Relaxed surfaces of Cu2GaAlSe4 (I-4)

Miller indices refer to the conventional cell with roughly a = 5.6 Å, c = 11.1 Å. A slab's termination, or an adsorbate's site, needn't be the most stable one. Unless it was free, the lattice is the bulk crystal's, which may come from another functional.

A (101) slab (3 Al, 6 Cu, 3 Ga and 12 Se atoms), relaxed in r2SCAN with the first 10 atoms held:
24
Lattice="5.6026 0 0 -2.8013 6.2027 0 0 0 28.5098" pbc="T T F"
Cu 2.801 2.469 11.442
Se 4.211 0.612 12.069
Ga 0 4.938 12.692
Se 1.404 3.057 13.321
Al 0 1.204 13.942
Se -1.41 5.547 14.574
Cu 2.801 3.672 15.191
Se 4.198 1.801 15.803
Cu 0 6.141 16.441
Se 1.41 4.285 17.067
Se -1.396 3.142 7.109
Se 1.45 5.545 8.151
Ga 3.193 1.435 8.295
Al -0.013 3.799 8.896
Se 1.305 1.867 9.65
Cu 2.702 6.139 10.119
Se -1.398 4.345 10.805
Ga -0.006 2.428 17.687
Se 1.353 0.492 18.291
Al 2.698 4.885 19.044
Se 4.082 2.933 19.541
Cu 3.112 0.64 19.818
Cu 0.068 4.273 20.458
Se 1.776 5.566 21.113

A (100) slab (4 Al, 8 Cu, 4 Ga and 16 Se atoms), relaxed in r2SCAN:
32
Lattice="5.6026 0 0 0 11.0681 0 0 0 25.3522" pbc="T T F"
Se 1.212 4.347 6.749
Se 4.303 1.371 7.018
Al 0.09 2.958 8.137
Cu 2.545 4.797 8.501
Ga 3.16 0.75 8.866
Se 4.269 4.083 9.839
Cu 0.309 8.698 9.814
Se 3.881 9.679 9.807
Se 1.172 1.42 9.857
Se 1.568 6.812 9.855
Cu 2.805 2.658 11.099
Ga 0.004 5.527 11.235
Cu 5.542 10.855 11.214
Al 2.744 8.24 11.39
Se 4.18 1.337 12.623
Se 1.459 4.095 12.604
Se 4.224 6.871 12.729
Se 1.342 9.629 12.748
Al 0.057 2.706 13.962
Cu 2.862 5.321 14.138
Ga 2.798 11.061 14.117
Cu 5.599 8.192 14.253
Se 1.234 1.278 15.497
Cu 2.492 3.164 15.538
Se 4.522 4.145 15.545
Se 1.629 6.954 15.495
Se 4.135 9.617 15.513
Ga 5.244 6.284 16.486
Cu 0.256 10.331 16.851
Al 2.711 8.492 17.215
Se 4.101 6.905 18.334
Se 1.59 9.882 18.603

A (101) slab (3 Al, 6 Cu, 3 Ga and 12 Se atoms), relaxed in r2SCAN with the first 10 atoms held:
24
Lattice="5.6026 0 0 -2.8013 6.2027 0 0 0 28.5189" pbc="T T F"
Se -1.41 5.547 11.452
Cu 2.801 3.672 12.069
Se 4.198 1.801 12.681
Cu 0 6.141 13.318
Se 1.41 4.285 13.945
Ga 0 2.407 14.568
Se 1.404 0.527 15.197
Al 2.801 4.876 15.818
Se 4.193 3.016 16.45
Cu 2.801 1.142 17.067
Se -1.042 4.252 7.386
Cu 2.888 5.59 8.026
Cu 3.106 2.967 8.675
Se 4.104 0.696 8.976
Ga -0.107 4.928 9.474
Se 1.358 3.089 10.219
Al -0.007 1.185 10.816
Se 1.396 5.451 17.679
Cu -0.125 3.664 18.41
Se 1.315 1.762 18.853
Ga 2.788 6.007 19.613
Al 3.242 2.177 20.125
Se -1.348 4.269 20.375
Se 4.205 0.52 21.391

A (110) slab (3 Al, 6 Cu, 3 Ga and 12 Se atoms), relaxed in r2SCAN with the first 8 atoms held:
24
Lattice="6.8059 0 0 -2.1939 6.4426 0 0 0 24.0574" pbc="T T F"
Cu 3.403 0 11.041
Se 5.675 0.815 11.05
Al -1.097 3.221 11.041
Se 1.17 4.029 11.032
Cu 0 0 13.022
Se 2.281 0.792 13.026
Ga 2.306 3.221 13.022
Se 4.598 4.028 13.017
Se 1.175 3.981 6.706
Se 5.701 0.716 7.084
Cu -0.717 3.021 7.669
Al 1.533 6 7.742
Cu 2.108 3.479 8.833
Ga 0.056 0.017 9.061
Se 2.298 0.919 9.066
Se 4.527 4.027 9.113
Al 3.449 0.023 15.007
Se 5.685 0.909 14.985
Se 1.13 4.052 14.972
Cu 5.536 3.435 15.207
Cu 2.704 3.027 16.411
Ga -1.891 6.04 16.387
Se 2.334 0.733 16.986
Se 4.609 3.962 17.338

A (102) slab (6 Al, 12 Cu, 6 Ga and 24 Se atoms), relaxed in r2SCAN with the first 16 atoms held:
48
Lattice="5.6026 0 0 0 15.75 0 0 0 24.0064" pbc="T T F"
Se 1.41 1.881 11.026
Cu 0 3.841 11.021
Se 1.397 5.809 11.007
Cu 0 7.778 11.021
Se 1.391 9.751 11.031
Al 0 11.716 11.021
Se 1.404 13.671 11.02
Ga 0 15.653 11.021
Al 2.801 1.848 12.99
Se 4.205 3.803 12.989
Ga 2.801 5.785 12.99
Se 4.211 7.763 12.994
Cu 2.801 9.723 12.99
Se 4.198 11.691 12.976
Cu 2.801 13.66 12.99
Se 4.193 15.633 12.999
Se 1.514 13.703 6.684
Se 1.427 1.852 6.89
Se 1.528 9.798 6.926
Se 1.476 5.789 7.07
Cu 0.462 7.855 7.646
Cu 0.465 11.792 7.629
Al 0.571 15.517 7.682
Ga 0.402 3.804 7.767
Cu 2.705 1.798 8.949
Ga 2.715 9.828 8.938
Cu 2.473 13.675 8.851
Se 4.217 15.615 9.036
Se 4.089 3.816 9.133
Al 2.814 5.923 9.059
Se 4.191 7.84 9.074
Se 4.172 11.816 9.077
Se 1.379 1.853 14.931
Se 1.407 9.615 14.936
Ga 0.025 11.543 14.945
Se 1.303 13.678 14.881
Se 1.374 5.72 14.961
Cu 5.351 3.854 15.134
Al 5.511 7.675 15.072
Cu 5.474 15.638 15.081
Al 3.268 13.711 16.139
Ga 3.266 1.966 16.401
Cu 3.3 5.74 16.391
Cu 3.276 9.637 16.354
Se 4.262 11.744 16.928
Se 4.369 7.719 17.09
Se 4.202 15.621 17.139
Se 4.301 3.808 17.271
